Relaxed crystal structures

Zn6VO4(PO4)3 (P1), relaxed in PBE0:
{"group": "P1", "cell": {"a": 5.369, "b": 8.481, "c": 8.468, "alpha": 74.43, "beta": 71.87, "gamma": 89.98}, "sites": [["Zn", "1a", 0, 0, 0], ["Zn", "1a", -0.0096, 0.4768, 0.6316], ["Zn", "1a", 0.3726, 0.941, 0.2575], ["Zn", "1a", 0.5586, 0.5059, 0.9902], ["Zn", "1a", 0.9151, 0.9663, 0.6276], ["Zn", "1a", 0.9509, 0.4601, 0.2447], ["V", "1a", 0.3769, 0.2604, 0.3875], ["P", "1a", 0.1132, 0.6877, 0.868], ["P", "1a", 0.5689, 0.1811, 0.8748], ["P", "1a", 0.8111, 0.7637, 0.3782], ["O", "1a", 0.0453, 0.8729, 0.2234], ["O", "1a", 0.0271, 0.8659, 0.8384], ["O", "1a", 0.1357, 0.6367, 0.7073], ["O", "1a", 0.2429, 0.0601, 0.4309], ["O", "1a", 0.2407, 0.3308, 0.5546], ["O", "1a", 0.2719, 0.1743, 0.9284], ["O", "1a", 0.3018, 0.3859, 0.2106], ["O", "1a", 0.3601, 0.6831, 0.9189], ["O", "1a", 0.5778, 0.7631, 0.3138], ["O", "1a", 0.6424, 0.0756, 0.0353], ["O", "1a", 0.7015, 0.1238, 0.7179], ["O", "1a", 0.6804, 0.3633, 0.8358], ["O", "1a", 0.7022, 0.2697, 0.3331], ["O", "1a", 0.762, 0.8222, 0.537], ["O", "1a", 0.8974, 0.5849, 0.4178], ["O", "1a", 0.8872, 0.5738, 0.0253]]}
